Relaxed structures from a DFT study of interstitial H near the interface of amorphous HfO2 on amorphous InGa3Zn2O8

They can include metastable forms and reference structures, such as a clean host or a free molecule. Learned potentials proposed many of the starting structures, and made any amorphous part.

A periodic cell (Ga60HHf80In20O320Zn40, charge -1), relaxed in HSE06:
521
Lattice="11 11 0 -11 11 0 0 0 25.96" pbc="T T T"
O -4.754 8.417 0.022
O 6.277 8.369 0.01
Ga 0.853 4.818 0.167
Ga 0.867 15.863 0.181
O 0.634 1.331 0.403
O 0.656 12.364 0.418
Ga -9.198 9.38 0.562
Ga 1.801 9.362 0.55
O 4.523 5.734 0.744
O -6.705 10.987 0.675
O 4.281 10.982 0.663
O 4.495 16.758 0.743
O 0.462 8.112 0.837
O -0.724 5.852 0.92
O 3.432 8.446 0.897
O -7.572 8.462 0.917
O 0.483 19.112 0.851
Zn -6.211 12.878 0.999
Zn 4.753 12.888 0.986
O -0.73 16.862 0.956
In -1.252 2.427 1.103
In -1.234 13.431 1.111
O -3.224 9.934 1.265
O 7.698 9.967 1.296
O 1.823 5.501 1.642
O -3.819 5.851 1.703
Zn -3.678 11.814 1.685
Zn 7.279 11.852 1.69
O 1.818 16.521 1.672
O -3.811 16.846 1.712
Zn -3.91 7.968 1.757
Zn 7.068 7.958 1.782
In -1.176 9.778 1.799
In 9.772 9.806 1.833
O -9.952 10.377 1.967
O 1.057 10.371 1.952
Ga -6.495 9.762 2.088
Ga 4.488 9.769 2.088
Ga -9.589 12.29 2.144
O 6.211 13.625 2.134
Zn -5.295 15.57 2.083
Zn 5.687 15.588 2.053
Ga 0.502 6.763 2.233
Ga 1.416 12.292 2.155
O -7.84 13.025 2.191
O 3.163 13.026 2.203
O -4.776 13.614 2.156
Ga 0.505 17.784 2.267
O 0.594 3.021 2.399
In 3.462 6.755 2.433
O -1.983 7.762 2.367
O 0.605 14.032 2.418
O -1.993 18.793 2.353
O -2.09 3.732 2.543
Ga -2.102 5.625 2.525
O -1.638 11.839 2.474
O 9.343 11.851 2.476
Ga -2.099 16.611 2.534
In 3.462 17.767 2.452
O -2.079 14.724 2.56
Zn 2.617 3.844 2.694
Zn 2.612 14.846 2.707
O -5.781 8.072 2.864
O 5.209 8.073 2.857
O -5.196 11.032 2.964
O 5.769 11.049 2.983
O 1.718 7.834 3.121
O 1.72 18.853 3.151
O 4.221 4.911 3.373
O 4.222 15.909 3.373
O -0.399 5.788 3.534
O -7.64 10.165 3.482
O 3.341 10.153 3.482
Zn -3.441 13.868 3.613
Zn 7.537 13.904 3.595
O -0.405 16.801 3.555
Ga 1.507 9.635 3.727
Ga -9.476 9.659 3.733
Zn -6.937 12.007 3.7
Zn 4.05 11.999 3.715
Ga 0.155 4.066 3.885
Ga 0.157 15.075 3.899
O -0.689 9.624 3.967
O -0.717 20.639 3.985
O 1.175 11.748 4.089
O -9.826 11.751 4.093
O -2.799 6.034 4.307
O -2.81 17.05 4.299
In -1.949 7.949 4.494
Ga -4.246 10.637 4.463
Ga 6.742 10.643 4.464
In -0.909 11.775 4.496
In 10.085 11.785 4.506
In -1.964 18.96 4.496
O 1.89 4.269 4.566
O 1.89 15.282 4.582
Ga -5.557 7.87 4.711
Ga 5.425 7.869 4.708
O -3.905 8.874 4.691
O 7.077 8.876 4.683
O 3.468 6.9 4.885
O -2.969 11.947 4.944
O 3.475 17.9 4.886
O -0.753 2.957 5.037
O 8.027 11.938 4.953
O -0.751 13.955 5.04
O -4.384 14.564 5.094
O 6.614 14.558 5.1
Ga 3.451 5.055 5.156
Ga 3.459 16.056 5.161
O 3.687 12.949 5.291
O -7.304 12.951 5.279
Ga -3.778 5.187 5.559
O 1.605 9.284 5.582
Ga -3.78 16.193 5.551
O 1.611 20.299 5.587
O -5.099 6.431 5.718
O 5.896 6.434 5.715
O -5.131 11.227 5.964
O 5.862 11.228 5.972
In 1.902 12.243 6.023
In -9.09 12.255 6.021
Ga 2.757 8.019 6.134
Ga 2.759 19.023 6.127
Zn -5.928 13.911 6.162
Zn 5.069 13.903 6.171
O -6.428 8.688 6.338
O 4.567 8.686 6.341
O -1.272 7.893 6.453
O -1.275 18.898 6.452
O -0.2 0.325 6.567
O -0.2 11.315 6.56
Zn 0.012 9.312 6.689
Zn 0.008 20.321 6.683
Ga -0.553 3.395 6.803
O 4.069 4.529 6.83
Ga -3.559 12.093 6.758
Ga 7.438 12.09 6.761
Ga -0.554 14.393 6.804
O 4.076 15.529 6.835
Ga -6.262 10.375 7.103
Ga 4.735 10.372 7.109
O 1.054 2.64 7.318
O -0.46 5.14 7.292
O -3.055 5.182 7.281
O 1.044 13.626 7.323
O -0.46 16.138 7.294
O -3.054 16.187 7.271
Zn -5.342 7.229 7.414
Zn 5.659 7.23 7.413
O -7.973 11.005 7.386
O 3.02 10.993 7.386
O -1.91 2.328 7.58
Ga -1.879 6.609 7.62
O -4.682 13.315 7.566
O -1.915 13.324 7.573
O 6.321 13.313 7.575
Ga -1.878 17.611 7.617
O 2.045 7.422 7.715
O 2.049 18.422 7.708
O -2.701 10.758 7.784
O 8.298 10.759 7.791
O -3.597 7.645 8.224
O 7.402 7.646 8.227
Ga -1.095 11.645 8.192
Ga 9.903 11.647 8.199
Zn 0.923 5.891 8.281
Zn 0.926 16.893 8.276
O -5.225 10.394 8.602
O 5.772 10.391 8.606
In -3.312 3.601 8.684
O 0.411 9.795 8.665
In -3.314 14.605 8.672
O 0.412 20.801 8.662
Ga 4.209 4.67 8.764
Ga -3.556 9.411 8.848
Ga 4.21 15.668 8.769
O -6.455 6.659 8.89
O 4.543 6.656 8.888
Ga 7.444 9.411 8.854
Ga -8.8 10.341 8.899
Ga 2.199 10.334 8.903
Zn 1.776 2.659 9.027
Zn 1.78 13.655 9.023
O -0.803 6.89 9.214
Zn -5.533 12.541 9.18
Zn 5.472 12.536 9.186
O -7.23 13.88 9.156
O 3.772 13.876 9.154
O -0.802 17.895 9.208
Ga 2.85 18.39 9.446
Ga 2.849 7.386 9.451
O -4.988 15.639 9.55
O 2.369 5.462 9.6
O -7.546 9.178 9.581
O 3.453 9.173 9.588
O 6.011 15.637 9.556
O 2.373 16.463 9.595
Ga -0.276 8.685 10.016
O -9.049 11.781 9.97
O 1.952 11.776 9.969
O -1.099 11.986 10.022
O 9.898 11.986 10.031
Ga -0.276 19.691 10.012
O -2.053 9.316 10.12
O 8.947 9.314 10.124
O -3.826 13.059 10.086
O 7.175 13.056 10.101
In -4.682 6.638 10.193
In 6.319 6.64 10.191
O -2.14 4.159 10.449
O -2.135 15.16 10.434
O -4.577 8.83 10.472
O 6.426 8.832 10.478
O 1.338 7.823 10.605
O 1.338 18.829 10.598
Ga -1.448 5.864 10.682
Ga -6.134 9.888 10.669
Ga 4.866 9.884 10.673
Ga -1.446 16.866 10.673
O 1.117 3.151 10.762
O -6.179 11.707 10.767
O 4.822 11.704 10.771
O 1.125 14.149 10.758
Ga -2.692 11.944 11.005
Ga 8.31 11.941 11.022
Zn 0.48 11.446 11.128
Zn -10.519 11.451 11.133
O -2.858 6.856 11.164
In -7.689 13 11.21
In 3.312 12.998 11.208
O -2.857 17.853 11.163
Ga 1.835 4.808 11.409
Ga 1.844 15.808 11.403
Zn -3.751 14.483 11.561
Zn 7.25 14.478 11.579
O 3.522 4.02 11.702
O -0.031 5.326 11.698
Ga -3.05 8.811 11.67
Ga 7.952 8.806 11.677
O 3.532 15.019 11.697
O -0.024 16.326 11.683
O 0.091 9.598 11.847
O 0.091 20.605 11.847
O -5.907 6.667 11.874
O 5.087 6.675 11.866
In -0.711 14.149 12.037
In -0.713 3.149 12.055
O -3.315 10.692 12.191
O 7.7 10.685 12.212
O -6.468 9.377 12.383
O 4.533 9.377 12.387
Ga 4.715 5.065 12.53
Ga 1.136 8.03 12.497
O -2.628 13.106 12.489
O 8.371 13.102 12.508
Ga 4.725 16.054 12.537
Ga 1.134 19.038 12.489
O -0.006 1.291 12.818
O 2.104 6.316 12.828
O -0.006 12.292 12.81
O 2.108 17.322 12.815
O -8.182 11.954 12.925
O 2.814 11.95 12.921
O -4.789 15.111 12.962
O 6.218 15.107 12.986
Zn -5.299 8.06 13.189
Zn 5.695 8.058 13.198
O 1.262 3.712 13.349
O 1.271 14.719 13.338
O -0.406 7.409 13.411
O 7.603 8.235 13.36
O -3.394 8.25 13.357
O -0.409 18.411 13.395
Zn -0.603 10.419 13.464
Zn 10.386 10.419 13.467
Zn -7.542 10.224 13.621
Zn 3.458 10.223 13.623
O -1.301 4.208 13.821
O -1.298 15.211 13.798
Hf 0.249 5.522 13.883
Hf 0.249 16.528 13.863
O 2.11 19.622 14.044
Hf 1.567 1.932 14.118
O 2.109 8.616 14.054
Hf -3.589 11.798 14.08
Hf 7.414 11.795 14.108
Hf 1.565 12.938 14.106
O 4.298 5.252 14.374
O 4.293 16.242 14.378
Zn -2.073 7.481 14.537
Zn -2.092 18.451 14.539
Hf 3.174 6.931 14.729
O -2.069 10.689 14.712
O 8.934 10.685 14.737
O -5.273 13.019 14.7
O 5.731 13.022 14.729
Hf 3.178 17.931 14.704
O -6.079 7.938 14.962
O 4.912 7.944 14.971
Hf -5.266 15.013 15.036
O -10.46 10.808 15.054
O 0.538 10.804 15.056
Hf 5.726 15.012 15.062
O -4.869 10.612 15.265
O 6.126 10.616 15.282
O -2.534 13.136 15.318
O 8.475 13.133 15.345
O 1.655 5.682 15.377
O 1.654 16.693 15.357
O -7.701 10.587 15.517
O 3.304 10.577 15.514
O -7.967 13.449 15.501
O 3.028 13.437 15.497
O -3.686 5.05 15.608
O -0.927 5.951 15.622
O -3.679 16.06 15.568
O -0.935 16.959 15.598
O 0.411 2.198 15.774
Hf -1.871 4.095 15.823
O 0.395 13.202 15.752
Hf -1.874 15.091 15.798
Hf -1.064 11.854 16.097
Hf 9.947 11.857 16.116
Hf -6.396 11.987 16.109
Hf 4.591 11.982 16.126
O -3.038 7.903 16.155
Hf -9.427 9.463 16.15
Hf 1.573 9.464 16.159
O -3.067 18.892 16.163
Hf -4.829 8.85 16.43
Hf 6.138 8.853 16.458
O 2.689 7.686 16.614
O 2.705 18.686 16.591
O -0.01 8.122 16.71
O -0.01 19.119 16.696
O -5.586 14.938 17.015
O 5.388 14.939 17.042
O -0.052 15.134 17.038
O -0.049 4.121 17.066
Hf 0.672 6.218 17.094
Hf 1.817 13.996 17.15
Hf 0.672 17.212 17.071
Hf 1.831 3.007 17.162
O -5.523 7.175 17.547
O -0.926 10.396 17.493
O 10.099 10.389 17.501
O 5.461 7.189 17.558
O -5.052 12.195 17.602
O 5.926 12.204 17.628
O -2.57 4.266 17.727
O -2.565 15.295 17.699
Hf -1.879 19.502 17.738
Hf -4.164 5.605 17.824
Hf -1.86 8.488 17.77
Hf -4.168 16.642 17.793
O -1.469 1.835 17.892
O -6.073 9.7 17.909
O -3.527 9.674 17.908
O 4.93 9.716 17.947
O 7.474 9.696 17.91
O -8.856 10.103 17.884
O 2.186 10.116 17.871
O -7.495 12.883 17.883
O -1.499 12.858 17.858
O 3.473 12.871 17.892
O 2.166 4.852 18.02
O 2.162 15.836 18.005
Hf -7.32 8.072 18.433
Hf 3.613 8.123 18.492
O 1.069 1.788 18.563
O 1.017 12.818 18.551
O -2.782 6.831 18.678
O -2.77 17.856 18.676
Hf -5.71 13.834 18.79
Hf 5.244 13.826 18.817
Hf -0.946 3.656 18.918
O -0.268 5.772 18.908
Hf -0.951 14.661 18.885
O -0.255 16.773 18.896
O 1.641 7.562 19.043
O 1.651 18.513 18.973
Hf -4.62 10.914 19.203
Hf 6.377 10.927 19.225
Hf -0.991 11.442 19.239
Hf 10.053 11.414 19.262
Hf -8.328 11.503 19.309
Hf 2.625 11.497 19.335
O 6.066 15.737 19.441
O -4.957 15.786 19.393
O -0.871 19.443 19.535
O -0.891 8.402 19.56
O 3.818 6.481 19.706
O 3.823 17.444 19.667
O -4.084 13.1 19.786
O 6.885 13.085 19.812
Hf 1.763 5.674 19.924
Hf 1.765 16.627 19.915
O -6.373 11.913 19.973
O 4.592 11.949 20.004
O -7.765 9.407 20.085
O 3.239 9.493 20.131
O -2.685 10.805 20.118
O 0.699 10.775 20.08
O 8.342 10.804 20.119
O -10.229 10.791 20.17
O -2.16 15.535 20.243
O 0.717 3.904 20.305
O -2.151 4.521 20.29
O 0.698 14.919 20.323
O -6.762 14.406 20.441
O 4.146 14.441 20.436
Hf -1.547 17.503 20.432
O -1.116 2.072 20.455
Hf -1.559 6.52 20.455
O -1.173 13.105 20.456
Hf 0.962 19.774 20.499
Hf 0.892 8.836 20.745
O -4.916 9.706 20.884
O 6.134 9.732 20.926
O -8.611 12.592 21.131
Hf 4.739 5.302 21.16
O 2.297 12.604 21.154
Hf 4.71 16.316 21.187
O 0.382 6.75 21.302
O -3.022 7.644 21.315
Hf -3.366 14.237 21.279
Hf 7.561 14.273 21.28
O 0.402 17.803 21.257
O -2.948 18.679 21.316
Hf 0.589 2.292 21.5
Hf 0.51 13.332 21.561
O 2.643 5.423 21.724
O 2.636 16.599 21.741
Hf -2.973 9.613 21.801
Hf 8.08 9.618 21.798
Hf -6.653 9.033 21.868
Hf 4.367 9.008 21.881
O -0.902 9.342 21.886
O -0.75 20.473 21.919
O -4.402 4.904 21.996
O 5.319 7.145 22.02
O -5.759 7.166 22.031
O 2.484 8.116 22.048
Hf -6.757 12.989 21.996
Hf 4.17 12.991 21.994
O -4.354 15.882 21.957
O 2.263 19.442 22.142
H 1.244 9.998 22.339
O -1.898 5.713 22.525
O 4.22 10.948 22.53
O -6.739 10.952 22.532
O -4.738 13.115 22.502
O 6.185 13.157 22.516
O -1.861 16.714 22.458
O -2.331 2.783 22.909
O -2.27 13.823 22.933
O -6.718 14.935 22.91
O 4.203 14.965 22.901
Hf -3.771 17.653 22.93
Hf -3.793 6.672 22.957
O 0.488 3.437 23.121
Hf 1.666 6.622 23.056
O 0.494 14.541 23.137
Hf 1.619 17.769 23.071
O 0.426 0.918 23.224
O 0.295 12.04 23.286
O -2.366 10.747 23.439
O -3.903 8.714 23.459
O 7.176 8.692 23.479
O 8.646 10.741 23.484
Hf -0.239 10.116 23.602
Hf -0.368 21.151 23.72
Hf -1.329 4.314 23.827
O 0.419 8.143 23.906
Hf -1.342 15.397 23.871
O -6.765 8.92 24.022
O 4.264 8.912 24.027
O -7.816 12.699 24.02
O 3.138 12.704 24.018
O 0.327 19.221 23.974
O 3.125 6.295 24.418
Hf -3.862 13.187 24.403
Hf 7.078 13.219 24.403
O 3.089 17.361 24.403
O 0.294 5.735 24.5
O 5.798 5.944 24.471
O -5.226 5.965 24.485
O 0.31 16.815 24.526
Hf -7.041 10.86 24.568
Hf 3.907 10.856 24.551
Hf 1.282 2.132 24.669
O -4.893 11.301 24.72
O 6.074 11.315 24.701
Hf 1.25 13.191 24.681
O -2.515 17.587 24.723
Hf 4.157 4.44 24.783
O -2.573 6.741 24.762
Hf 4.127 15.492 24.773
O -2.986 3.979 24.987
O -9.056 10.335 24.983
O 1.921 10.309 24.968
O -2.984 14.947 25.021
Hf -3.454 9.919 25.091
Hf 7.476 9.931 25.131
Hf -0.777 7.363 25.327
Hf 4.628 7.431 25.349
Hf -6.382 7.463 25.362
O -1.346 9.408 25.412
O -5.557 13.981 25.413
O 5.403 14.014 25.406
Hf -0.815 18.372 25.399
O -0.339 3.462 25.518
O 2.325 3.791 25.462
O -0.334 14.516 25.544
O 2.325 14.834 25.48
O -1.419 20.418 25.495
Zn -3.754 5.531 25.793
Zn -3.782 16.494 25.806
O -2.757 12.334 25.909
O 8.203 12.349 25.897
